Relaxed surfaces of Fe3Co3Si2 (R3m)

Miller indices refer to the conventional cell with roughly a = 3.9 Å, c = 19.3 Å. A slab's termination, or an adsorbate's site, needn't be the most stable one. Unless it was free, the lattice is the bulk crystal's, which may come from another functional.

A (01-18) slab (15 Co, 15 Fe and 10 Si atoms, net moment 58.4 μB), relaxed in r2SCAN with the first 8 atoms held:
40
Lattice="3.9428 0 0 0 11.1561 0 0 0 22.0703" pbc="T T F"
Fe 0 1.394 11.033
Fe 1.971 2.785 11.027
Si 1.971 5.569 11.02
Co 0 6.976 11.037
Fe 1.971 8.377 11.047
Co 0 9.75 11.016
Si 1.971 0.014 11.053
Co 0 4.199 11.055
Fe 0 6.927 6.99
Fe 1.971 2.787 7.083
Co 0 4.204 7.131
Si 1.971 5.538 7.107
Fe 1.971 8.374 7.086
Co 0 9.806 7.136
Si 1.971 11.152 7.089
Co 0 1.354 7.15
Si 0 8.368 9.018
Fe 0 0.007 9.083
Co 1.971 1.387 9.054
Si 0 2.782 9.062
Fe 1.971 4.16 9.06
Fe 0 5.581 9.059
Co 1.971 6.992 9.063
Co 1.971 9.76 9.077
Co 1.971 1.418 13.025
Si 0 2.776 13.008
Co 1.971 4.168 13.004
Fe 0 5.6 13.022
Co 1.971 6.966 13.009
Si 0 8.385 13.044
Fe 1.971 9.755 12.994
Fe 0 11.153 12.983
Co 0 1.349 14.925
Co 0 4.192 14.915
Fe 1.971 2.764 15.008
Si 1.971 5.518 14.986
Fe 1.971 8.402 14.973
Co 0 9.803 14.953
Si 1.971 11.152 14.97
Fe 0 6.902 15.111

A (01-18) slab with H added as an adsorbate (30 Co, 30 Fe, 1 H and 20 Si atoms, net moment 116.7 μB), relaxed in r2SCAN with the first 48 atoms held:
81
Lattice="7.8856 0 0 0 11.1561 0 0 0 22.0703" pbc="T T F"
Fe 0 6.927 5.74
Fe 3.943 6.927 5.74
Fe 1.971 2.787 5.833
Fe 5.914 2.787 5.833
Fe 1.971 8.374 5.836
Fe 5.914 8.374 5.836
Si 1.971 11.152 5.839
Si 5.914 11.152 5.839
Co 0 1.354 5.9
Co 3.943 1.354 5.9
Co 0 4.204 5.881
Co 3.943 4.204 5.881
Si 1.971 5.538 5.857
Si 5.914 5.538 5.857
Co 0 9.806 5.886
Co 3.943 9.806 5.886
Fe 0 0.007 7.833
Fe 3.943 0.007 7.833
Co 1.971 1.387 7.804
Co 5.914 1.387 7.804
Si 0 2.782 7.812
Si 3.943 2.782 7.812
Fe 1.971 4.16 7.81
Fe 5.914 4.16 7.81
Fe 0 5.581 7.809
Fe 3.943 5.581 7.809
Co 1.971 6.992 7.813
Co 5.914 6.992 7.813
Si 0 8.368 7.768
Si 3.943 8.368 7.768
Co 1.971 9.76 7.827
Co 5.914 9.76 7.827
Si 1.971 0.014 9.803
Si 5.914 0.014 9.803
Fe 0 1.394 9.783
Fe 3.943 1.394 9.783
Fe 1.971 2.785 9.777
Fe 5.914 2.785 9.777
Co 0 4.199 9.805
Co 3.943 4.199 9.805
Si 1.971 5.569 9.77
Si 5.914 5.569 9.77
Co 0 6.976 9.787
Co 3.943 6.976 9.787
Fe 1.971 8.377 9.797
Fe 5.914 8.377 9.797
Co 0 9.75 9.766
Co 3.943 9.75 9.766
Fe 1.971 9.752 11.748
Fe 5.911 9.75 11.748
Fe 3.941 11.155 11.731
Fe 7.884 11.15 11.738
Co 1.967 1.419 11.777
Co 5.913 1.419 11.777
Si 3.942 2.776 11.761
Si 7.884 2.779 11.763
Co 1.972 4.168 11.752
Co 5.914 4.169 11.753
Fe 3.94 5.599 11.768
Fe 7.884 5.604 11.777
Co 1.967 6.972 11.759
Co 5.913 6.972 11.759
Si 3.946 8.382 11.8
Si 7.883 8.388 11.77
Co 3.949 1.349 13.678
Co 0.006 1.353 13.681
Co 3.938 4.198 13.667
Co 7.883 4.2 13.669
Si 1.963 5.527 13.73
Si 5.916 5.529 13.728
Fe 1.997 8.394 13.735
Co 0 9.795 13.697
Co 3.937 9.812 13.695
Si 1.965 11.148 13.718
Si 5.92 11.143 13.713
Fe 1.972 2.769 13.756
Fe 5.909 2.775 13.756
Fe 0.001 6.923 13.85
Fe 3.938 6.904 13.845
Fe 5.905 8.386 13.753
H 7.553 8.434 14.711

A (01-18) slab with H added as an adsorbate (30 Co, 30 Fe, 1 H and 20 Si atoms, net moment 116.5 μB), relaxed in r2SCAN with the first 48 atoms held:
81
Lattice="7.8856 0 0 0 11.1561 0 0 0 22.0703" pbc="T T F"
Fe 0 6.927 5.74
Fe 3.943 6.927 5.74
Fe 1.971 2.787 5.833
Fe 5.914 2.787 5.833
Fe 1.971 8.374 5.836
Fe 5.914 8.374 5.836
Si 1.971 11.152 5.839
Si 5.914 11.152 5.839
Co 0 1.354 5.9
Co 3.943 1.354 5.9
Co 0 4.204 5.881
Co 3.943 4.204 5.881
Si 1.971 5.538 5.857
Si 5.914 5.538 5.857
Co 0 9.806 5.886
Co 3.943 9.806 5.886
Fe 0 0.007 7.833
Fe 3.943 0.007 7.833
Co 1.971 1.387 7.804
Co 5.914 1.387 7.804
Si 0 2.782 7.812
Si 3.943 2.782 7.812
Fe 1.971 4.16 7.81
Fe 5.914 4.16 7.81
Fe 0 5.581 7.809
Fe 3.943 5.581 7.809
Co 1.971 6.992 7.813
Co 5.914 6.992 7.813
Si 0 8.368 7.768
Si 3.943 8.368 7.768
Co 1.971 9.76 7.827
Co 5.914 9.76 7.827
Si 1.971 0.014 9.803
Si 5.914 0.014 9.803
Fe 0 1.394 9.783
Fe 3.943 1.394 9.783
Fe 1.971 2.785 9.777
Fe 5.914 2.785 9.777
Co 0 4.199 9.805
Co 3.943 4.199 9.805
Si 1.971 5.569 9.77
Si 5.914 5.569 9.77
Co 0 6.976 9.787
Co 3.943 6.976 9.787
Fe 1.971 8.377 9.797
Fe 5.914 8.377 9.797
Co 0 9.75 9.766
Co 3.943 9.75 9.766
Fe 1.973 9.75 11.749
Fe 5.913 9.75 11.749
Fe 0 11.152 11.733
Fe 3.943 11.153 11.73
Co 1.971 1.419 11.775
Co 5.915 1.419 11.775
Si 0 2.78 11.763
Si 3.943 2.777 11.761
Co 1.972 4.168 11.752
Co 5.913 4.168 11.752
Fe 0 5.602 11.774
Fe 3.943 5.602 11.77
Co 1.97 6.974 11.761
Co 5.916 6.974 11.761
Si 0 8.386 11.772
Si 3.943 8.382 11.798
Co 3.943 1.349 13.674
Co 0 1.353 13.675
Co 0 4.196 13.668
Co 3.943 4.198 13.665
Si 1.967 5.527 13.728
Si 5.919 5.527 13.728
Co 0 9.814 13.69
Co 3.943 9.808 13.694
Si 1.968 11.149 13.717
Si 5.917 11.149 13.717
Fe 1.975 2.768 13.757
Fe 5.911 2.768 13.757
Fe 0 6.909 13.836
Fe 3.943 6.91 13.847
Fe 1.975 8.394 13.756
Fe 5.911 8.394 13.756
H 0 8.438 14.698

A (01-18) slab with S added as an adsorbate (30 Co, 30 Fe, 1 S and 20 Si atoms, net moment 116.8 μB), relaxed in r2SCAN with the first 48 atoms held:
81
Lattice="7.8856 0 0 0 11.1561 0 0 0 22.0703" pbc="T T F"
Fe 0 6.902 5.71
Fe 3.943 6.902 5.71
Fe 1.971 2.764 5.812
Fe 5.914 2.764 5.812
Si 1.971 5.518 5.834
Si 5.914 5.518 5.834
Fe 1.971 8.402 5.847
Fe 5.914 8.402 5.847
Co 0 1.349 5.895
Co 3.943 1.349 5.895
Co 0 4.192 5.905
Co 3.943 4.192 5.905
Co 0 9.803 5.867
Co 3.943 9.803 5.867
Si 1.971 11.152 5.85
Si 5.914 11.152 5.85
Co 1.971 1.418 7.795
Co 5.914 1.418 7.795
Si 0 2.776 7.812
Si 3.943 2.776 7.812
Co 1.971 4.168 7.816
Co 5.914 4.168 7.816
Fe 0 5.6 7.798
Fe 3.943 5.6 7.798
Co 1.971 6.966 7.812
Co 5.914 6.966 7.812
Si 0 8.385 7.776
Si 3.943 8.385 7.776
Fe 1.971 9.755 7.826
Fe 5.914 9.755 7.826
Fe 0 11.153 7.837
Fe 3.943 11.153 7.837
Si 1.971 0.014 9.768
Si 5.914 0.014 9.768
Fe 0 1.394 9.788
Fe 3.943 1.394 9.788
Fe 1.971 2.785 9.793
Fe 5.914 2.785 9.793
Co 0 4.199 9.766
Co 3.943 4.199 9.766
Si 1.971 5.569 9.801
Si 5.914 5.569 9.801
Co 0 6.976 9.783
Co 3.943 6.976 9.783
Fe 1.971 8.377 9.774
Fe 5.914 8.377 9.774
Co 0 9.75 9.805
Co 3.943 9.75 9.805
Fe 0.004 0.014 11.727
Fe 3.946 0.004 11.732
Si 0.002 2.782 11.745
Co 1.975 1.387 11.76
Co 5.917 1.387 11.76
Si 3.945 2.782 11.76
Fe 1.974 4.158 11.751
Fe 5.915 4.158 11.752
Fe 0.001 5.58 11.759
Fe 3.944 5.578 11.756
Co 1.976 7.001 11.782
Co 5.913 7.001 11.781
Si 0.003 8.366 11.783
Si 3.946 8.364 11.809
Co 1.968 9.748 11.761
Co 5.922 9.749 11.76
Si 1.993 0 13.709
Si 5.903 0 13.711
Co 0.002 1.364 13.666
Co 3.944 1.356 13.673
Fe 1.979 2.788 13.731
Fe 5.915 2.787 13.732
Co 0.004 4.179 13.671
Co 3.946 4.21 13.695
Si 1.972 5.52 13.702
Si 5.924 5.518 13.701
Co 3.953 9.781 13.66
Co 0.009 9.853 13.679
Fe 0.006 6.858 13.848
Fe 3.952 6.928 13.825
Fe 1.967 8.364 13.839
Fe 5.936 8.367 13.839
S 0.016 8.455 15.372

A (01-18) slab with S added as an adsorbate (30 Co, 30 Fe, 1 S and 20 Si atoms, net moment 116.2 μB), relaxed in r2SCAN with the first 48 atoms held:
81
Lattice="7.8856 0 0 0 11.1561 0 0 0 22.0703" pbc="T T F"
Fe 0 6.927 5.74
Fe 3.943 6.927 5.74
Fe 1.971 2.787 5.833
Fe 5.914 2.787 5.833
Fe 1.971 8.374 5.836
Fe 5.914 8.374 5.836
Si 1.971 11.152 5.839
Si 5.914 11.152 5.839
Co 0 1.354 5.9
Co 3.943 1.354 5.9
Co 0 4.204 5.881
Co 3.943 4.204 5.881
Si 1.971 5.538 5.857
Si 5.914 5.538 5.857
Co 0 9.806 5.886
Co 3.943 9.806 5.886
Fe 0 0.007 7.833
Fe 3.943 0.007 7.833
Co 1.971 1.387 7.804
Co 5.914 1.387 7.804
Si 0 2.782 7.812
Si 3.943 2.782 7.812
Fe 1.971 4.16 7.81
Fe 5.914 4.16 7.81
Fe 0 5.581 7.809
Fe 3.943 5.581 7.809
Co 1.971 6.992 7.813
Co 5.914 6.992 7.813
Si 0 8.368 7.768
Si 3.943 8.368 7.768
Co 1.971 9.76 7.827
Co 5.914 9.76 7.827
Si 1.971 0.014 9.803
Si 5.914 0.014 9.803
Fe 0 1.394 9.783
Fe 3.943 1.394 9.783
Fe 1.971 2.785 9.777
Fe 5.914 2.785 9.777
Co 0 4.199 9.805
Co 3.943 4.199 9.805
Si 1.971 5.569 9.77
Si 5.914 5.569 9.77
Co 0 6.976 9.787
Co 3.943 6.976 9.787
Fe 1.971 8.377 9.797
Fe 5.914 8.377 9.797
Co 0 9.75 9.766
Co 3.943 9.75 9.766
Fe 0 0.001 11.725
Si 0 2.776 11.742
Co 1.975 4.165 11.745
Co 5.91 4.165 11.745
Fe 3.942 11.15 11.732
Co 1.972 1.422 11.77
Co 5.914 1.422 11.77
Si 3.943 2.776 11.759
Fe 0 5.596 11.761
Fe 3.942 5.598 11.761
Co 1.969 6.974 11.768
Co 5.915 6.974 11.768
Si 0 8.391 11.785
Si 3.943 8.378 11.819
Fe 1.971 9.745 11.763
Fe 5.915 9.746 11.763
Co -0.001 4.177 13.637
Si 1.985 0.006 13.699
Si 5.9 0.006 13.699
Co 3.941 1.365 13.677
Co 7.884 1.369 13.669
Co 3.942 4.208 13.673
Si 1.966 5.515 13.715
Si 5.919 5.514 13.715
Co 3.943 9.801 13.693
Co 0 9.879 13.707
Fe 1.97 2.776 13.752
Fe 5.915 2.776 13.752
Fe 3.942 6.921 13.805
Fe 1.957 8.379 13.824
Fe 5.926 8.379 13.825
Fe -0.001 6.849 13.852
S 7.884 8.451 15.368

A (01-18) slab (30 Co, 30 Fe and 20 Si atoms, net moment 117.2 μB), relaxed in r2SCAN with the first 48 atoms held:
80
Lattice="7.8856 0 0 0 11.1561 0 0 0 22.0703" pbc="T T F"
Fe 0 6.927 5.74
Fe 3.943 6.927 5.74
Fe 1.971 2.787 5.833
Fe 5.914 2.787 5.833
Fe 1.971 8.374 5.836
Fe 5.914 8.374 5.836
Si 1.971 11.152 5.839
Si 5.914 11.152 5.839
Co 0 1.354 5.9
Co 3.943 1.354 5.9
Co 0 4.204 5.881
Co 3.943 4.204 5.881
Si 1.971 5.538 5.857
Si 5.914 5.538 5.857
Co 0 9.806 5.886
Co 3.943 9.806 5.886
Fe 0 0.007 7.833
Fe 3.943 0.007 7.833
Co 1.971 1.387 7.804
Co 5.914 1.387 7.804
Si 0 2.782 7.812
Si 3.943 2.782 7.812
Fe 1.971 4.16 7.81
Fe 5.914 4.16 7.81
Fe 0 5.581 7.809
Fe 3.943 5.581 7.809
Co 1.971 6.992 7.813
Co 5.914 6.992 7.813
Si 0 8.368 7.768
Si 3.943 8.368 7.768
Co 1.971 9.76 7.827
Co 5.914 9.76 7.827
Si 1.971 0.014 9.803
Si 5.914 0.014 9.803
Fe 0 1.394 9.783
Fe 3.943 1.394 9.783
Fe 1.971 2.785 9.777
Fe 5.914 2.785 9.777
Co 0 4.199 9.805
Co 3.943 4.199 9.805
Si 1.971 5.569 9.77
Si 5.914 5.569 9.77
Co 0 6.976 9.787
Co 3.943 6.976 9.787
Fe 1.971 8.377 9.797
Fe 5.914 8.377 9.797
Co 0 9.75 9.766
Co 3.943 9.75 9.766
Fe 1.971 9.754 11.746
Fe 5.914 9.755 11.746
Fe 0 11.154 11.733
Fe 3.942 11.154 11.733
Co 1.971 1.419 11.777
Co 5.914 1.419 11.777
Si 0 2.778 11.758
Si 3.943 2.778 11.759
Co 1.971 4.169 11.755
Co 5.914 4.169 11.755
Fe 0 5.601 11.771
Fe 3.942 5.6 11.771
Co 1.971 6.968 11.759
Co 5.914 6.968 11.758
Si 0 8.384 11.797
Si 3.943 8.383 11.798
Co 3.941 1.353 13.676
Co 7.884 1.353 13.676
Co -0.001 4.194 13.667
Co 3.942 4.195 13.666
Si 1.97 5.524 13.735
Si 5.914 5.524 13.735
Fe 1.97 8.404 13.725
Fe 5.913 8.405 13.726
Co 0 9.808 13.705
Co 3.943 9.809 13.704
Si 1.97 11.155 13.722
Si 5.914 11.154 13.722
Fe 1.971 2.767 13.758
Fe 5.914 2.767 13.758
Fe -0.001 6.906 13.862
Fe 3.942 6.906 13.859
